IrInS4 (P2/m)

IrInS4 was modelled from IrAuS4 (P2/m; itself a constructed crystal) by replacing Au by In.

How was it computed?
Structure relaxed by r2SCAN in our DFT code. Also run on that structure: the hybrid HSE06 (VASP). Relaxed separately: PBEsol (our DFT code).

Computing times, on virtual CPUs of a shared AMD EPYC server
Method | k-points | One run
r2SCAN (our DFT code) | 8×10×5 | 83 s on 1 CPU
PBEsol (our DFT code) | 8×10×5 | 47 s on 1 CPU
r2SCAN+D3(BJ)-ATM+SOC (our DFT code) | 8×10×5 | 94 s on 2 CPUs
PBE0 (our DFT code) | 4×5×3 | 59 s on 1 CPU
HSE06 (VASP) | 5×6×3 | not given
RPA@r2SCAN (VASP) | n/a | not given
One run is the wall time to compute the 6-atom cell from scratch, at fixed geometry with those k-points, plus any analysis of its bands, orbitals and charges, which differs between methods. Semilocal runs correct the energies, forces and stresses of PBE0 (our DFT code) for a coarse k-mesh, and a single run's time leaves them out. The RPA's time for a cell covers about twenty starts of its program, on the primitive cell and several k-meshes, which count as one run.

Spin-orbit coupling is left out of the properties listed below, though the crystal holds Ir. The formation energy's elemental references include the S8 molecule.

Where are the atoms?
Monoclinic, P2/m (No. 10), with a = 4.520 Å, b = 3.645 Å, c = 7.187 Å, β = 99.1°
S 2m (0.285, 0, 0.415), 2n (0.760, 1/2, 0.180)
Ir 1f (0, 1/2, 1/2)
In 1a (0, 0, 0)

In has 6 S at 2.57 to 3.05 Å; Ir has 6 S at 2.37 to 2.39 Å.

What does the calculation predict?
Property | Method and value
Band gap (eV) | r2SCAN gives 0.65, HSE06 gives 1.25, PBEsol gives 0.21
Formation energy (eV/atom) | r2SCAN gives −0.516, PBEsol gives −0.440
Volume per atom (Å³) | r2SCAN gives 19.49, PBEsol gives 18.81
Bulk modulus (GPa) | r2SCAN gives 71, PBEsol gives 73
Harmonic-mean electron mass (m_e) | r2SCAN gives 0.410
Harmonic-mean hole mass (m_e) | r2SCAN gives 0.70

In r2SCAN the gap is indirect; the valence edge is mainly S p and Ir d. PBE0 typically makes a semiconductor's gap 0.5 eV too wide. The hybrid PBE0 in our DFT code disagrees on the band gap, giving 1.98 eV.

What is known of its stability?
At 0 K, PBEsol finds no imaginary vibration at the zone centre. The RPA's numerical error is about 5 meV per atom in a crystal with a clear gap and 15 in one without, or at times three times that, so it doesn't resolve smaller differences. In RPA@r2SCAN (VASP), at the r2SCAN geometry, this crystal's formation energy from the elements is −0.550 eV/atom.